Relaxed structures: amorphous Ga44In34Sn22 oxide

A learned potential made each cell by melting and quenching, and DFT then relaxed it at 0 K.

A cell of the glass, with its volume free (Ga17In13O61Sn8), relaxed in r2SCAN+rVV10:
99
Lattice="10.6674 0 0 0 10.6674 0 0 0 10.6674" pbc="T T T"
O 10.639 6.491 0.04
In 1.968 7.766 0.259
Ga 3.694 4.687 0.376
Ga 5.481 7.345 0.714
O 4.444 0.744 1.038
O 9.528 1.939 1.042
O 4.031 8.474 1.015
O 1.87 1.688 1.34
In 0.589 3.298 1.339
O 5.213 4.319 1.432
Sn 5.572 2.375 1.469
In 8.939 6.166 1.459
O 2.373 4.445 1.662
O 7.768 10.144 1.677
O 6.786 7.151 1.967
O 1.615 7.279 2.325
O 10.311 4.745 2.416
O 9.396 8.036 2.351
Sn 8.691 0.988 2.649
O 4.215 6.531 2.666
Ga 2.743 0.896 2.754
O 2.402 9.731 2.768
O 6.92 1.975 2.87
O 7.764 5.179 3.035
Ga 2.502 5.738 2.958
Ga 3.905 8.499 2.997
Sn 0.466 8.822 2.97
O 10.465 0.044 3.124
Ga 5.931 5.777 3.24
O 4.247 1.986 3.266
In 7.529 8.555 3.435
O 5.509 9.373 3.517
O 9.732 2.352 3.896
Sn 9.195 4.314 4.038
In 5.871 0.708 4.315
O 5.42 4.316 4.328
O 7.864 10.632 4.309
Ga 3.848 3.423 4.488
O 2.384 4.608 4.466
O 2.06 1.235 4.583
Ga 0.263 1.051 4.681
O 6.164 6.855 4.849
O 3.481 8.07 4.789
O 0.47 8.626 4.906
O 10.421 5.472 5.091
O 8.514 8.143 5.214
O 8.017 3.835 5.631
Ga 2.049 8.456 5.803
O 4.726 10.643 5.838
In 5.23 8.53 5.89
Ga 1.277 4.867 6.039
O 3.937 2.568 6.078
In 6.223 5.091 6.134
O 9.982 0.732 6.202
In 9.997 7.166 6.225
Ga 3.151 0.85 6.329
In 8.499 9.883 6.387
O 1.646 6.751 6.474
O 0.166 3.2 6.56
Sn 8.937 2.436 6.696
O 7.396 1.099 6.84
O 2.156 9.987 6.817
O 4.412 5.176 7.168
O 6.829 9.005 7.276
O 9.993 8.849 7.618
O 2.079 4.383 7.694
Ga 3.93 3.476 7.79
O 7.23 5.833 7.784
O 4.568 7.86 7.831
O 2.622 1.761 8.019
O 5.869 3.171 7.982
O 10.072 6.052 8.059
In 3.013 6.453 8.118
Ga 1.055 2.821 8.191
O 8.631 2.938 8.619
Sn 6.465 7.525 8.58
In 1.009 9.979 8.591
Sn 6.499 1.367 8.655
O 0.239 1.221 8.946
O 1.483 7.892 8.918
O 4.83 0.438 9.022
Ga 10.192 7.649 9.17
O 8.145 0.357 9.446
In 6.876 4.407 9.432
Ga 10.054 5.045 9.574
O 8.283 7.67 9.686
O 3.737 3.336 9.794
Ga 9.395 1.755 9.885
O 0.448 3.575 9.878
O 5.795 6.166 10.021
O 2.605 10.022 10.104
In 2.934 1.435 10.153
O 3.155 6.207 10.218
O 6.146 8.888 10.276
O 10.337 9.287 10.394
Ga 4.526 9.907 10.445
O 6.662 2.437 10.459
O 8.526 4.821 10.593
Sn 8.316 9.415 10.623

A cell of the glass, with its volume free (Ga17In13O63Sn9), relaxed in r2SCAN+rVV10:
102
Lattice="10.8307 0 0 0 10.8307 0 0 0 10.8307" pbc="T T T"
Sn 5.566 1.601 0.081
O 5.007 5.612 0.319
O 8.258 5.224 0.376
O 1.676 9.589 0.39
O 9.531 10.388 0.505
O 9.765 2.798 0.634
In 0.845 3.583 0.728
O 9.855 7.822 0.714
O 7.264 2.43 0.948
In 2.371 0.74 1.174
O 6.041 10.716 1.278
O 10.796 5.424 1.461
O 2.594 5.21 1.582
O 7.162 7.216 1.602
In 7.513 9.304 1.614
In 3.454 8.535 1.663
Sn 0.037 9.268 1.746
O 4.779 2.341 1.845
In 4.59 4.466 2.035
O 2.017 2.581 2.116
Sn 8.752 6.129 2.3
O 1.522 7.989 2.428
Ga 7.556 2.987 2.635
O 4.423 7.065 2.748
O 3.578 10.393 2.682
O 0.861 10.827 2.665
O 9.19 9.038 2.934
O 8.882 4.186 2.96
Sn 1.19 6.098 2.979
In 5.486 0.465 3.219
O 6.269 4.242 3.287
O 7.382 1.518 3.744
Ga 5.918 7.425 3.706
O 10.169 6.374 3.777
O 6.56 9.265 3.751
Ga 2.275 3.047 3.871
O 7.648 6.796 4.038
O 0.978 4.351 4.075
O 3.748 4.305 4.204
In 2.153 10.548 4.315
Ga 9.961 4.269 4.459
O 4.744 1.814 4.649
Ga 5.438 3.502 4.752
O 2.102 6.746 4.759
Sn 8.433 8.54 4.789
O 9.967 2.397 4.934
O 1.915 1.68 5.012
Ga 8.312 1.172 5.299
Ga 3.577 5.849 5.351
O 5.084 6.914 5.432
O 9.19 10.368 5.37
O 3.928 10.338 5.581
O 1.335 9.393 5.827
O 8.928 4.818 5.883
O 10.081 7.995 6.068
Ga 0.46 2.062 6.174
Ga 1.15 7.489 6.185
Ga 4.859 0.991 6.34
O 6.614 0.484 6.429
O 6.153 3.835 6.4
O 7.613 7.747 6.539
Ga 7.944 3.685 6.946
O 8.508 1.969 6.971
O 3.387 5.039 6.968
Ga 3.508 9.255 6.963
Sn 10.432 9.863 6.979
Ga 5.934 7.277 7.082
O 0.467 6.029 7.203
In 9.145 6.379 7.223
O 0.465 0.724 7.422
O 1.366 3.025 7.452
O 2.568 7.753 7.494
O 4.099 2.068 7.606
O 5.174 8.827 7.773
Ga 7.552 0.69 8.101
Sn 1.714 4.816 8.132
O 8.714 10.061 8.056
In 4.908 4.05 8.195
O 5.882 6.041 8.449
O 2.893 10.257 8.42
O 8.406 4.467 8.519
In 2.355 1.452 8.671
O 0.21 8.899 8.73
O 8.899 6.984 9.165
O 6.103 0.336 9.325
Sn 2.113 8.703 9.425
O 8.592 1.568 9.481
O 3.151 4.306 9.499
Ga 5.442 9.45 9.521
O 6.149 3.14 9.624
O 0.425 4.467 9.67
In 9.083 8.975 9.744
O 1.834 6.801 10.064
Sn 8.172 3.424 10.234
In 10.451 6.217 10.344
In 6.787 6.512 10.342
O 6.984 8.674 10.266
O 3.665 1.16 10.438
O 1.023 1.52 10.398
O 4.041 8.552 10.434
Ga 10.021 1.191 10.584
Ga 3.241 5.753 10.68

A cell of the glass, with its volume free (Ga17In13O61Sn8), relaxed in r2SCAN+rVV10:
99
Lattice="10.7153 0 0 0 10.7153 0 0 0 10.7153" pbc="T T T"
O 3.313 7.357 0.205
O 1.561 5.393 0.342
O 0.376 8.58 0.481
O 9.538 6.174 0.627
O 3.066 10.628 0.638
O 8.026 2.818 0.675
O 10.608 1.084 0.828
O 5.177 2.417 0.962
Ga 6.691 1.245 1.177
O 4.224 5.106 1.247
O 6.23 10.023 1.159
O 2.275 2.735 1.327
O 6.962 5.268 1.321
O 0.006 3.789 1.512
Sn 8.827 4.454 1.461
Sn 9.638 8.002 1.698
Ga 3.921 3.454 1.951
Ga 3.642 7.031 2.002
Ga 0.585 2.041 2.249
Ga 1.071 5.287 2.235
Ga 2.879 10.328 2.463
O 7.852 7.638 2.563
O 2.556 8.539 2.599
Ga 6.592 6.326 2.8
O 9.464 9.721 2.797
O 7.077 1.124 2.962
O 0.064 6.765 2.961
In 7.335 9.703 2.972
O 1.398 0.501 3.061
O 5.072 7.337 3.099
O 2.573 6.019 3.207
O 8.528 4.263 3.411
O 10.082 1.869 3.674
O 4.153 0.043 3.823
O 3.972 3.347 3.784
O 0.773 4.252 3.865
Ga 1.668 7.627 4.005
Sn 10.561 0.029 4.346
In 8.168 2.184 4.368
O 6.206 5.415 4.391
Ga 2.289 3.801 4.712
In 9.814 5.352 4.688
O 6.522 9.192 4.763
O 0.603 8.952 4.852
Sn 4.315 1.755 5.122
O 2.282 2.004 5.183
In 4.42 6.219 5.151
O 3.156 7.939 5.21
Sn 4.617 9.274 5.242
O 8.673 0.215 5.299
O 8.894 7.13 5.313
O 6.281 2.5 5.502
Ga 6.753 4.344 5.777
O 0.778 6.459 5.763
O 8.574 4.156 6.024
O 2.988 4.931 5.994
Ga 10.404 7.908 6.102
O 4.782 0.194 6.37
O 0.29 0.654 6.369
In 7.54 8.362 6.39
O 5.348 7.731 6.559
O 5.506 5.062 6.926
O 3.894 2.493 7.071
O 0.672 3.832 7.112
In 1.716 1.925 7.244
Ga 1.559 5.482 7.169
Sn 9.26 0.201 7.32
O 9.51 8.903 7.285
In 6.183 1.189 7.741
O 8.259 1.95 7.695
In 9.387 3.759 7.945
O 7.508 6.938 7.941
O 7.304 10.071 7.86
Ga 4.42 3.964 8.049
Ga 5.682 6.758 8.168
O 2.572 6.184 8.529
O 10.48 6.391 8.499
O 5.6 2.781 8.99
O 1.974 9.099 9.005
O 9.986 0.303 9.148
O 1.998 1.355 9.212
O 5.067 5.412 9.336
O 5.085 0.095 9.356
O 8.108 4.745 9.375
Sn 8.757 6.653 9.458
O 5.586 8.149 9.469
O 3.054 3.72 9.568
O 10.401 3.098 9.651
In 1.213 7.287 9.785
In 3.817 9.161 9.897
Sn 6.895 9.632 9.921
In 3.842 1.646 10.123
O 7.611 0.766 10.3
Ga 9.312 1.636 10.323
Ga 3.402 5.533 10.263
In 0.96 10.476 10.266
In 6.364 4.063 10.441
Ga 1.282 3.526 10.5
O 8.387 8.37 10.463

A cell of the glass, with its volume free (Ga17In13O63Sn9), relaxed in r2SCAN+rVV10:
102
Lattice="10.929 0 0 0 10.929 0 0 0 10.929" pbc="T T T"
Sn 8.272 5.591 0.09
Ga 9.945 0.803 0.196
Ga 4.064 10.899 0.158
O 4.591 2.836 0.426
Ga 6.61 2.235 0.505
O 6.754 4.2 0.494
O 5.869 0.502 0.689
In 1.789 8.799 0.718
Ga 7.006 10.022 0.741
O 8.823 10.268 0.682
Ga 5.233 7.528 0.776
O 3.982 9.074 0.905
Sn 10.782 3.68 1.039
O 6.915 6.696 1.128
O 0.405 10.046 1.727
O 10.588 1.706 1.764
O 9.096 4.821 1.783
O 3.618 0.525 1.971
O 7.755 2.157 1.992
Ga 3.932 2.416 2.086
O 1.405 7.345 2.172
Ga 9.647 9.491 2.218
O 6.587 9.469 2.515
O 0.517 4.526 2.724
O 4.849 7.618 2.727
Ga 4.509 9.602 2.744
Ga 7.806 3.806 2.777
O 9.199 7.814 2.832
In 1.643 0.463 2.909
O 2.311 2.573 2.926
In 7.044 7.218 3.103
Ga 9.496 1.486 3.309
In 10.737 6.432 3.271
O 5.174 2.83 3.398
O 3.651 5.206 3.351
O 8.818 10.695 3.352
O 6.852 5.153 3.598
O 2.695 9.499 3.619
In 2.906 7.206 3.679
Sn 2.015 4.185 4.113
O 0.139 0.972 4.237
O 8.869 3.002 4.223
O 5.031 10.442 4.379
Sn 7.194 10.174 4.484
Sn 5.153 4.605 4.563
O 1.384 6.031 4.715
O 6.92 1.109 5.023
O 6.877 8.135 4.974
In 4.844 1.645 5.111
O 2.712 0.859 5.197
O 9.628 6.202 5.208
O 0.721 3.394 5.522
O 3.519 3.676 5.545
O 3.747 7.937 5.497
Sn 3.373 9.892 5.614
Ga 0.991 1.528 5.78
Ga 7.807 2.582 5.756
O 6.147 3.46 5.945
O 8.604 9.847 5.905
O 5.446 5.953 6.046
In 8.744 7.815 6.204
Sn 10.37 4.697 6.372
Ga 5.433 7.765 6.417
O 8.462 4.162 6.702
O 5.264 9.618 6.894
O 0.35 0.407 7.007
O 4.756 1.477 7.17
O 8.236 1.559 7.344
In 6.731 5.16 7.486
O 2.572 9.869 7.494
In 3.864 3.32 7.644
O 7.117 7.327 7.642
In 9.501 10.572 7.698
O 0.419 5.623 7.821
O 9.884 8.399 7.859
O 10.451 3.196 7.994
In 6.301 0.58 8.2
O 2.075 2.39 8.153
O 4.349 7.558 8.406
Ga 4.106 9.36 8.397
In 1.571 0.432 8.739
Sn 8.645 2.93 8.829
O 5.334 4.294 8.758
O 7.741 10.109 8.777
O 2.78 4.871 8.852
Sn 1.025 3.945 9.106
O 8.109 4.874 9.134
In 10.71 7.055 9.202
Ga 7.593 8.334 9.203
Ga 3.174 6.562 9.383
O 4.673 10.773 9.36
O 10.55 0.189 9.537
O 7.012 2.017 9.618
O 1.686 7.563 9.933
O 8.866 7.37 10.212
O 10.558 5.179 10.485
O 2.271 10.606 10.545
O 9.453 2.595 10.641
Ga 5.092 4.471 10.588
O 6.297 8.686 10.552
O 1.382 3.089 10.86
O 4.287 6.137 10.886

A cell of the glass, with its volume free (Ga17In13O61Sn8), relaxed in r2SCAN+rVV10:
99
Lattice="10.7929 0 0 0 10.7929 0 0 0 10.7929" pbc="T T T"
O 0.343 7.325 0.302
O 5.577 4.289 0.456
Ga 7.184 8.956 0.546
O 8.009 2.773 0.553
O 2.764 2.107 0.689
O 8.42 7.603 0.713
O 5.337 8.869 0.663
O 2.655 5.191 0.825
In 1.135 9.322 0.79
Ga 4.054 0.786 1.082
O 8.989 5.234 1.399
In 4.043 7.107 1.393
O 0.413 0.378 1.511
In 7.047 1.208 1.688
O 0.476 3.281 1.872
O 2.534 8.39 2.005
Sn 9.307 3.374 2.141
O 7.552 9.923 2.126
O 5.89 6.797 2.221
Ga 1.65 1.747 2.315
In 6.226 4.805 2.308
O 5.19 1.79 2.367
Ga 1.779 4.681 2.449
In 9.547 7.01 2.475
O 3 0.264 2.58
O 8.88 1.469 2.772
O 10.772 8.78 2.887
O 0.562 6.054 2.961
O 7.481 3.497 3.133
Sn 10.031 10.688 3.128
O 2.549 3.196 3.317
O 3.09 6.18 3.339
In 6.448 8.446 3.41
Sn 1.629 7.646 3.66
O 8.286 7.595 3.953
O 0.697 0.963 4.064
O 5.228 4.532 4.122
O 5.51 10.184 4.127
Ga 3.675 10.303 4.128
In 4.415 2.645 4.181
O 9.595 4.149 4.162
Ga 4.322 5.997 4.704
O 8.922 10.234 4.704
O 5.379 7.456 4.927
O 2.707 8.902 4.861
Ga 7.919 3.431 4.969
O 3.456 1.064 5.251
O 6.499 2.124 5.321
In 7.08 0.208 5.352
Ga 8.71 8.482 5.545
Ga 1.536 1.136 5.643
Ga 10.614 3.684 5.566
O 0.962 7.18 5.554
O 9.242 2.441 6.097
O 1.358 2.914 6.165
O 7.148 9.171 6.231
O 3.426 6.077 6.336
O 8.582 6.672 6.433
O 4.276 3.322 6.536
O 7.184 4.235 6.507
Ga 2.455 7.737 6.645
O 10.077 8.873 6.837
In 5.508 8.179 6.888
O 10.609 4.844 7.027
Sn 10.48 6.835 7.137
Ga 3.604 1.594 7.241
Ga 6.065 2.851 7.181
O 2.037 0.419 7.271
O 3.651 8.792 7.543
O 5.388 1.029 7.564
Ga 4.314 5.011 7.645
Ga 7.485 5.705 7.573
O 8.438 0.185 7.741
O 5.748 6.306 7.789
Ga 9.149 1.93 7.86
In 1.146 3.718 8.232
O 1.361 7.224 8.179
O 7.468 2.325 8.664
O 6.039 9.28 8.724
Sn 9.431 9.451 8.698
O 10.696 2.102 8.798
O 2.818 2.344 8.827
O 5.397 3.779 8.788
O 2.84 4.92 8.866
O 9.324 7.435 8.85
Sn 6.686 0.358 9.018
O 7.995 5.116 9.312
In 1.51 0.774 9.354
In 4.186 9.097 9.608
O 0.188 5.03 9.747
O 0.28 9.925 9.665
Ga 6.948 3.7 10.041
Sn 1.745 6.299 10.015
O 3.417 7.314 10.221
O 8.109 10.117 10.155
In 3.749 3.621 10.424
Sn 9.391 6.16 10.406
O 2.889 10.411 10.558
O 5.666 0.891 10.711

A cell of the glass, with its volume free (Ga17In13O63Sn9), relaxed in r2SCAN+rVV10:
102
Lattice="10.778 0 0 0 10.778 0 0 0 10.778" pbc="T T T"
O 2.445 2.174 0.054
O 5.51 8.471 0.175
O 2.402 10.357 0.334
O 1.299 7.67 0.359
In 8.391 6.19 0.581
O 1.276 4.69 0.729
Ga 8.269 1.13 0.752
O 7.979 10.053 0.955
O 10 1.538 1.092
In 3.371 4.67 1.138
O 5.122 5.815 1.144
O 4.821 0.625 1.227
O 7.972 4.212 1.175
O 9.754 7.401 1.727
O 0.109 9.8 1.686
Sn 3.03 1.216 1.8
Sn 1.992 8.935 1.842
Ga 5.392 7.432 2.1
In 0.61 6.098 2.195
O 7.24 7.273 2.151
O 7.382 1.564 2.312
O 3.63 7.933 2.273
Ga 5.953 0.432 2.598
Ga 10.669 0.653 2.6
Sn 8.418 8.859 2.659
O 1.251 1.853 2.758
O 3.656 2.873 2.804
O 2.585 5.505 2.981
In 7.817 3.452 3.099
O 2.475 10.438 3.101
O 6.509 9.536 3.243
O 0.002 4.523 3.406
O 1.282 7.779 3.489
O 5.216 6.641 3.834
O 9.529 10.617 3.846
In 1.832 3.628 3.85
O 8.294 5.223 4.078
Ga 3.292 6.948 4.075
O 4.935 0.573 4.177
O 6.149 3.249 4.324
O 8.674 7.978 4.436
Sn 7.013 6.591 4.679
Sn 4.432 2.411 4.874
O 8.823 2.608 4.903
O 3.849 8.764 4.858
Ga 5.636 9.707 4.999
Ga 2.729 10.281 4.97
In 10.7 8.19 5.07
O 3.408 4.036 5.304
In 9.954 4.609 5.315
O 2.691 1.293 5.507
Sn 8.989 0.722 5.679
O 6.37 8.13 5.895
O 7.163 10.554 5.871
O 0.995 3.646 5.971
O 2.934 6.515 6.008
O 1.346 9.473 5.989
O 10.688 6.453 6.105
In 7.056 3.398 6.236
O 6.562 5.404 6.214
O 9.465 9.564 6.59
O 5.329 2.206 6.716
O 10.725 1.081 6.766
Ga 2.362 4.827 6.751
O 4.714 10.093 6.761
Ga 1.592 2.031 6.874
In 4.179 7.995 6.897
Ga 7.767 8.809 7.033
O 7.967 1.599 7.303
O 9.248 4.542 7.274
Sn 6.047 0.575 7.607
O 8.341 7.125 7.593
Sn 0.358 10.01 7.721
O 2.683 3.17 7.946
Ga 10.062 6.306 7.9
Ga 7.011 5.837 7.986
O 5.396 6.903 8.16
O 1.292 5.589 8.326
O 1.888 0.438 8.436
O 6.963 3.927 8.375
O 7.011 9.8 8.538
In 8.903 2.944 8.604
O 0.347 8.088 8.579
O 3.182 8.554 8.778
O 4.587 0.832 9.126
O 0.061 2.887 9.263
Ga 1.923 7.212 9.344
Ga 3.639 2.471 9.361
Ga 3.27 10.293 9.412
O 10.226 10.505 9.493
Ga 0.599 4.569 9.819
O 9.85 5.642 9.764
O 6.842 5.838 9.949
O 7.625 1.922 10.046
O 3.196 6.042 10.048
Sn 5.016 6.725 10.088
O 8.448 7.966 10.163
In 0.665 1.201 10.331
Ga 7.096 9.151 10.291
O 4.559 3.623 10.436
In 6.565 3.728 10.488
In 10.276 8.71 10.644
